Relaxed point defects in RbSb (P21/c)

Each is one defect in a periodic cell, named by the atoms that it adds and removes. Nearby atoms may have rearranged, and its site needn't be the most stable one. Unless it was free, the lattice is the bulk crystal's, which may come from another functional.

Sb in place of one Rb atom (Rb23Sb25, charge +2), loosely relaxed in r2SCAN+rVV10:
48
Lattice="-7.3549 7.1413 -0.0268 -1.66 0 -12.6121 -7.3549 -14.2826 -0.0268" pbc="T T T"
Rb -7.418 -2.308 -12.31
Rb -7.504 4.762 -12.301
Sb -7.258 -9.776 -11.721
Sb -14.621 -5.693 -11.134
Sb -7.382 -6.034 -11.046
Sb -7.429 1.217 -10.984
Rb -11.509 -7.83 -10.693
Rb -4.253 -0.684 -10.603
Rb -11.429 -0.568 -10.64
Sb -12.58 -3.974 -10.121
Sb -5.375 -4.32 -10.003
Sb -5.395 2.901 -9.897
Sb -8.149 -8.213 -9.301
Sb -8.241 6.606 -9.131
Sb -8.209 -0.718 -9.007
Rb -9.291 -4.27 -8.447
Rb -9.426 2.882 -8.411
Rb -9.46 -11.461 -8.337
Sb -6.261 4.918 -8.055
Sb -6.14 -2.416 -7.993
Sb -6.076 -9.529 -7.852
Rb -6.021 -5.941 -6.701
Rb -13.515 -5.904 -6.64
Rb -6.118 1.195 -6.644
Rb -10.318 -8.38 -5.977
Rb -10.231 -1.21 -5.898
Rb -2.898 -1.222 -5.936
Sb -10.196 -11.885 -4.688
Sb -10.27 -4.774 -4.708
Sb -10.18 2.334 -4.684
Rb -7.007 -2.903 -4.272
Rb -7.025 4.269 -4.225
Rb -7 -10.047 -4.088
Sb -8.147 -6.446 -3.754
Sb -8.172 -13.575 -3.605
Sb -8.124 0.669 -3.622
Sb -11.071 -10.001 -2.701
Sb -3.725 -2.887 -2.717
Sb -11.043 -2.891 -2.642
Rb -12.239 -6.42 -2.153
Rb -4.888 -6.621 -2.073
Rb -4.802 0.725 -2.08
Sb -9.037 -8.262 -1.718
Sb -8.949 -1.235 -1.644
Sb -1.686 -1.206 -1.624
Rb -8.774 -4.771 -0.52
Rb -8.985 2.347 -0.485
Rb -8.812 -11.763 -0.411

Sb in place of one Rb atom (Rb23Sb25, charge -2), loosely relaxed in r2SCAN+rVV10:
48
Lattice="-7.3549 7.1413 -0.0268 -1.66 0 -12.6121 -7.3549 -14.2826 -0.0268" pbc="T T T"
Rb -7.433 4.775 -12.335
Rb -7.327 -2.202 -12.239
Sb -8.537 -8.756 -12.042
Sb -14.713 -6.003 -10.999
Sb -7.052 -5.608 -11.015
Sb -7.405 1.272 -11.039
Rb -11.981 -1.081 -10.944
Rb -11.663 -7.881 -10.512
Rb -4.119 -0.536 -10.472
Sb -5.34 2.874 -9.922
Sb -12.684 -4.381 -9.836
Sb -5.151 -3.929 -9.729
Sb -8.05 -7.78 -9.362
Sb -8.408 -0.606 -9.094
Sb -8.198 6.381 -8.995
Rb -9.31 -11.29 -8.641
Rb -9.32 -4.199 -8.524
Rb -9.263 2.875 -8.345
Sb -6.17 -9.555 -7.897
Sb -6.131 4.75 -7.875
Sb -6.303 -2.096 -7.85
Rb -6.055 -5.913 -6.805
Rb -13.499 -5.978 -6.627
Rb -6.083 1.28 -6.645
Rb -10.109 -8.416 -6.075
Rb -10.235 -1.235 -5.961
Rb -2.942 -1.252 -5.93
Sb -10.109 -4.799 -4.86
Sb -10.135 -12.013 -4.81
Sb -10.225 2.316 -4.653
Rb -6.962 -2.946 -4.26
Rb -7.091 4.267 -4.19
Rb -6.953 -10.074 -4.104
Sb -8.076 -6.465 -3.739
Sb -8.13 -13.637 -3.561
Sb -8.095 0.722 -3.62
Sb -11.078 -10.069 -2.89
Sb -10.91 -3.002 -2.732
Sb -3.732 -2.925 -2.644
Rb -12.097 -6.402 -2.147
Rb -4.777 0.751 -2.104
Rb -4.893 -6.743 -2.005
Sb -9.009 -8.356 -1.694
Sb -8.869 -1.278 -1.723
Sb -1.704 -1.237 -1.548
Rb -8.725 -11.768 -0.366
Rb -8.743 -4.941 -0.332
Rb -9.095 2.247 -0.281

Sb in place of one Rb atom (Rb23Sb25, charge -4), loosely relaxed in r2SCAN+rVV10:
48
Lattice="-7.3549 7.1413 -0.0268 -1.66 0 -12.6121 -7.3549 -14.2826 -0.0268" pbc="T T T"
Rb -7.432 -2.585 -12.35
Rb -7.326 -9.526 -12.181
Rb -7.244 4.469 -12.202
Sb -7.856 0.794 -11.431
Sb -14.535 -5.918 -11.142
Sb -7.251 -5.964 -10.928
Rb -11.419 -0.665 -10.586
Rb -4.459 -0.45 -10.476
Rb -11.399 -7.891 -10.411
Sb -12.497 -4.32 -9.914
Sb -5.238 -4.189 -9.867
Sb -5.088 3.05 -9.561
Sb -8.414 6.419 -9.396
Sb -8.247 -0.802 -9.076
Sb -8.129 -8.026 -8.977
Rb -9.149 2.796 -8.616
Rb -9.252 -4.343 -8.37
Sb -10.134 -11.154 -7.913
Sb -5.913 -9.448 -7.939
Sb -6.129 -2.327 -7.857
Sb -6.401 5.076 -7.942
Rb -14.391 -5.658 -7.019
Rb -6.025 -5.96 -6.741
Rb -6.112 1.305 -6.685
Rb -10.608 -8.101 -6.056
Rb -2.787 -1.139 -6.089
Rb -10.141 -1.237 -5.976
Sb -10.258 -11.79 -5.043
Sb -10.056 2.31 -4.762
Sb -10.151 -4.753 -4.722
Rb -7.163 -10.08 -4.306
Rb -6.945 -2.868 -4.208
Rb -6.924 4.32 -4.224
Sb -8.081 -6.407 -3.643
Sb -8.042 0.673 -3.555
Sb -8.241 -13.681 -3.447
Sb -10.979 -9.929 -2.79
Sb -11.1 -2.874 -2.777
Sb -3.601 -2.91 -2.748
Rb -12.205 -6.499 -2.192
Rb -4.56 0.701 -2.195
Rb -4.768 -6.478 -2.11
Sb -8.905 -8.312 -1.622
Sb -8.986 -1.283 -1.614
Sb -1.496 -1.427 -1.44
Rb -8.993 -4.841 -0.409
Rb -9.057 2.304 -0.374
Rb -8.85 -11.884 -0.275

Sb in place of one Rb atom (Rb23Sb25, charge +1, atomic moments summing to 0.4 μB), relaxed in r2SCAN+rVV10:
48
Lattice="-7.3549 7.1413 -0.0268 -1.66 0 -12.6121 -7.3549 -14.2826 -0.0268" pbc="T T T"
Rb -7.366 -2.261 -12.282
Rb -7.513 4.738 -12.29
Sb -7.126 -9.876 -11.985
Sb -7.283 -5.806 -11.077
Sb -14.81 -5.893 -11.032
Sb -7.4 1.234 -10.997
Rb -11.606 -7.859 -10.69
Rb -11.537 -0.626 -10.654
Rb -4.158 -0.65 -10.521
Sb -12.736 -4.15 -10.148
Sb -5.3 -4.205 -9.889
Sb -5.308 2.853 -9.944
Sb -8.098 -8.195 -9.617
Sb -8.262 -0.669 -9.026
Sb -8.179 6.409 -8.967
Rb -9.352 -4.211 -8.51
Rb -9.415 -11.453 -8.362
Rb -9.343 2.868 -8.36
Sb -6.146 -9.497 -7.968
Sb -6.109 4.766 -7.959
Sb -6.215 -2.325 -7.918
Rb -6.077 -5.939 -6.735
Rb -6.096 1.204 -6.656
Rb -13.527 -5.914 -6.646
Rb -10.25 -8.379 -6.013
Rb -10.239 -1.201 -5.913
Rb -2.953 -1.217 -5.889
Sb -10.185 -11.886 -4.686
Sb -10.294 -4.766 -4.726
Sb -10.217 2.341 -4.663
Rb -7.012 -2.9 -4.247
Rb -7.042 4.275 -4.217
Rb -6.995 -10.028 -4.116
Sb -8.168 -6.416 -3.746
Sb -8.161 -13.577 -3.596
Sb -8.133 0.693 -3.62
Sb -11.071 -9.968 -2.727
Sb -3.746 -2.893 -2.674
Sb -11.034 -2.884 -2.623
Rb -12.246 -6.392 -2.087
Rb -4.791 0.754 -2.078
Rb -4.908 -6.62 -2.047
Sb -9.034 -8.243 -1.72
Sb -8.929 -1.221 -1.642
Sb -1.701 -1.199 -1.609
Rb -8.759 -4.755 -0.49
Rb -8.771 -11.717 -0.418
Rb -9.044 2.338 -0.419

Sb in place of one Rb atom (Rb23Sb25, charge -1, atomic moments summing to 0.4 μB), loosely relaxed in r2SCAN+rVV10:
48
Lattice="-7.3549 7.1413 -0.0268 -1.66 0 -12.6121 -7.3549 -14.2826 -0.0268" pbc="T T T"
Sb -8.461 -8.756 -12.279
Rb -7.308 -2.223 -12.261
Rb -7.478 4.755 -12.276
Sb -7.115 -5.686 -11.107
Sb -14.749 -6.005 -10.976
Sb -7.39 1.247 -11.027
Rb -11.839 -0.975 -10.845
Rb -11.661 -7.877 -10.538
Rb -4.135 -0.592 -10.463
Sb -12.727 -4.334 -9.893
Sb -5.331 2.87 -9.924
Sb -5.194 -4.041 -9.785
Sb -8.17 -7.8 -9.443
Sb -8.369 -0.64 -9.086
Sb -8.193 6.377 -8.96
Rb -9.369 -11.373 -8.541
Rb -9.341 -4.239 -8.534
Rb -9.286 2.871 -8.359
Sb -6.28 -9.503 -7.983
Sb -6.286 -2.187 -7.879
Sb -6.121 4.737 -7.871
Rb -6.083 -5.932 -6.803
Rb -6.087 1.244 -6.676
Rb -13.493 -5.942 -6.647
Rb -10.141 -8.412 -6.045
Rb -10.234 -1.239 -5.965
Rb -2.948 -1.231 -5.9
Sb -10.134 -4.823 -4.791
Sb -10.12 -11.961 -4.735
Sb -10.186 2.328 -4.687
Rb -6.963 -2.928 -4.261
Rb -7.023 4.265 -4.192
Rb -6.944 -10.048 -4.075
Sb -8.07 -6.458 -3.703
Sb -8.075 0.713 -3.645
Sb -8.124 -13.635 -3.549
Sb -11.016 -10.067 -2.762
Sb -10.925 -2.962 -2.72
Sb -3.709 -2.94 -2.662
Rb -4.792 -6.628 -2.094
Rb -12.132 -6.371 -2.059
Rb -4.771 0.723 -2.08
Sb -8.861 -1.262 -1.728
Sb -9.022 -8.258 -1.598
Sb -1.686 -1.252 -1.555
Rb -8.763 -4.825 -0.352
Rb -8.74 -11.831 -0.339
Rb -9.04 2.266 -0.32

Sb in place of one Rb atom (Rb23Sb25, charge -3, atomic moments summing to 0.5 μB), loosely relaxed in r2SCAN+rVV10:
48
Lattice="-7.3549 7.1413 -0.0268 -1.66 0 -12.6121 -7.3549 -14.2826 -0.0268" pbc="T T T"
Rb -7.518 -2.578 -12.329
Rb -7.442 -9.551 -12.095
Rb -7.005 4.392 -12.06
Sb -7.783 0.828 -11.367
Sb -14.547 -5.972 -11.113
Sb -7.343 -5.997 -10.91
Rb -11.427 -0.646 -10.619
Rb -4.419 -0.5 -10.529
Rb -11.342 -7.788 -10.404
Sb -12.527 -4.292 -9.965
Sb -5.284 -4.232 -9.927
Sb -4.658 3.037 -9.455
Sb -8.331 6.331 -9.353
Sb -8.248 -0.785 -9.046
Sb -8.174 -8.081 -8.856
Rb -9.234 2.8 -8.604
Rb -9.276 -4.322 -8.358
Sb -13.23 -2.317 -7.979
Sb -9.73 -10.92 -7.883
Sb -6.124 -2.352 -7.907
Sb -6.288 4.957 -7.949
Rb -14.158 -5.756 -7.006
Rb -6.049 -5.953 -6.746
Rb -6.097 1.282 -6.725
Rb -2.825 -1.17 -6.117
Rb -10.665 -8.069 -5.951
Rb -10.202 -1.227 -5.987
Sb -10.203 -11.849 -4.939
Sb -10.149 2.334 -4.777
Sb -10.247 -4.734 -4.692
Rb -7.118 -9.98 -4.392
Rb -7.021 -2.868 -4.253
Rb -6.996 4.284 -4.24
Sb -8.204 -13.635 -3.591
Sb -8.163 -6.395 -3.641
Sb -8.117 0.687 -3.624
Sb -11.022 -10.005 -2.779
Sb -3.678 -2.881 -2.779
Sb -11.156 -2.844 -2.74
Rb -12.242 -6.518 -2.154
Rb -4.733 0.677 -2.196
Rb -4.832 -6.449 -2.076
Sb -8.956 -8.362 -1.655
Sb -9.035 -1.233 -1.65
Sb -1.61 -1.314 -1.56
Rb -9.034 -4.83 -0.445
Rb -9.011 2.378 -0.421
Rb -8.839 -11.942 -0.332
